Relaxed structures: P63mc MgTe(11-20) on Pm-3m TlCl(100)

1 cell of MgTe(11-20) on 4 of TlCl(100), with [1-100] along [001]; the film is strained by +2.1% and −3.8% in the plane and +1.1% along its normal. The learned potential PET-MAD placed the film on the substrate, for up to three pairs of terminations. DFT then relaxed up to 6 Å on each side of the interface, with the rest of the substrate held and the rest of the film rigid, and the same atoms of each slab alone.

The interface (20 Cl, 16 Mg, 16 Te and 20 Tl atoms), relaxed in r2SCAN+rVV10:
72
Lattice="0 7.5924 0 -7.5924 0 0 0 0 50.4" pbc="T T F"
Tl -3.793 3.795 7.103
Tl -7.589 7.591 7.103
Cl -5.696 1.894 8.595
Cl -1.891 1.905 8.596
Cl -5.687 5.702 8.596
Cl -1.9 5.69 8.595
Tl -3.796 0.003 10.283
Tl 0 3.799 10.283
Tl -0.002 0 10.818
Tl -3.798 3.797 10.818
Cl -5.694 1.898 12.493
Cl -1.898 1.898 12.493
Cl -5.694 5.694 12.493
Cl -1.898 5.694 12.493
Tl -3.796 0 14.391
Tl 0 0 14.391
Tl -3.796 3.796 14.391
Tl 0 3.796 14.391
Cl -5.694 1.898 16.289
Cl -1.898 1.898 16.289
Cl -5.694 5.694 16.289
Cl -1.898 5.694 16.289
Tl -3.796 0 18.187
Tl 0 0 18.187
Tl -3.796 3.796 18.187
Tl 0 3.796 18.187
Cl -5.692 1.885 20.095
Cl -1.897 1.913 20.095
Cl -5.691 5.711 20.078
Cl -1.895 5.677 20.078
Tl -7.586 3.873 21.824
Tl -3.79 7.518 21.823
Tl -7.59 0.237 22.321
Tl -3.793 3.563 22.315
Cl -5.639 5.683 23.619
Cl -1.845 5.706 23.618
Cl -5.63 1.57 24.323
Cl -1.837 2.234 24.322
Tl -7.283 4.682 25.688
Tl -3.489 6.711 25.688
Mg -5.588 1.248 26.767
Mg -1.793 2.556 26.766
Te -0.501 0.129 27.053
Te -4.298 3.677 27.057
Te -0.621 4.137 29.166
Te -4.417 7.264 29.166
Mg -5.413 4.639 29.412
Mg -1.617 6.762 29.41
Te -0.582 0.517 31.61
Mg -5.362 0.69 31.594
Mg -1.566 3.119 31.593
Te -4.377 3.291 31.61
Mg -5.409 4.426 33.907
Te -0.623 4.394 33.907
Te -4.419 7.007 33.908
Mg -1.613 6.975 33.907
Mg -5.409 0.629 36.21
Te -0.623 0.598 36.209
Te -4.419 3.211 36.21
Mg -1.613 3.178 36.209
Mg -5.409 4.426 38.512
Te -0.623 4.394 38.512
Te -4.419 7.007 38.512
Mg -1.613 6.975 38.512
Te -0.608 0.577 40.808
Te -4.401 3.238 40.813
Mg -5.363 0.618 40.882
Mg -1.563 3.197 40.887
Mg -5.769 4.875 42.585
Mg -1.978 6.537 42.586
Te -0.722 4.245 43.3
Te -4.52 7.166 43.297

The strained slab of P63mc MgTe(11-20) alone (16 Mg and 16 Te atoms), relaxed in r2SCAN+rVV10:
32
Lattice="0 7.5924 0 -7.5924 0 0 0 0 30.24" pbc="T T F"
Te -0.76 0.447 6.876
Te -4.559 3.368 6.876
Mg -5.816 1.083 7.608
Mg -2.024 2.729 7.607
Mg -5.408 4.431 9.28
Mg -1.611 6.968 9.274
Te -0.65 4.352 9.391
Te -4.445 7.047 9.388
Te -0.649 0.567 11.643
Te -4.444 3.236 11.644
Mg -5.439 0.646 11.705
Mg -1.641 3.158 11.705
Mg -5.412 4.423 13.971
Te -0.626 4.392 13.971
Te -4.422 7.005 13.971
Mg -1.615 6.972 13.971
Mg -5.412 0.627 16.273
Te -0.626 0.595 16.273
Te -4.422 3.209 16.273
Mg -1.615 3.176 16.273
Mg -5.412 4.423 18.575
Te -0.626 4.392 18.575
Te -4.422 7.005 18.576
Mg -1.615 6.972 18.575
Mg -5.365 0.616 20.946
Te -0.61 0.575 20.871
Te -4.404 3.236 20.876
Mg -1.565 3.195 20.95
Mg -5.772 4.873 22.649
Mg -1.98 6.535 22.649
Te -0.725 4.243 23.364
Te -4.523 7.164 23.36
